Relaxed crystal structures

Hf2CuSi2 (C2/m), relaxed in r2SCAN:
{"group": "C2/m", "cell": {"a": 9.87, "b": 3.808, "c": 9.469, "beta": 117.54}, "sites": [["Hf", "4i", 0.0078, 0, 0.1769], ["Hf", "4i", 0.1936, 0, 0.6053], ["Cu", "4i", 0.2878, 0, 0.1536], ["Si", "4i", 0.3594, 0, 0.935], ["Si", "4i", 0.4754, 0, 0.6116]]}

Hf2Pd2Au (Cmcm), relaxed in r2SCAN:
{"group": "Cmcm", "cell": {"a": 14.872, "b": 4.927, "c": 4.881}, "sites": [["Hf", "8g", 0.1132, 0.2372, 0.25], ["Pd", "8g", 0.1975, 0.7317, 0.25], ["Au", "4c", 0, 0.71, 0.25]]}

Hf2Ag2Au (Cmcm), relaxed in r2SCAN:
{"group": "Cmcm", "cell": {"a": 15.351, "b": 5.03, "c": 4.845}, "sites": [["Hf", "8g", 0.1024, 0.2052, 0.25], ["Ag", "8g", 0.2049, 0.695, 0.25], ["Au", "4c", 0, 0.6857, 0.25]]}

Hf2Pd2Au (I4/mmm), relaxed in r2SCAN:
{"group": "I4/mmm", "cell": {"a": 3.469, "c": 14.879}, "sites": [["Au", "2a", 0, 0, 0], ["Hf", "4e", 0, 0, 0.3866], ["Pd", "4e", 0, 0, 0.1972]]}
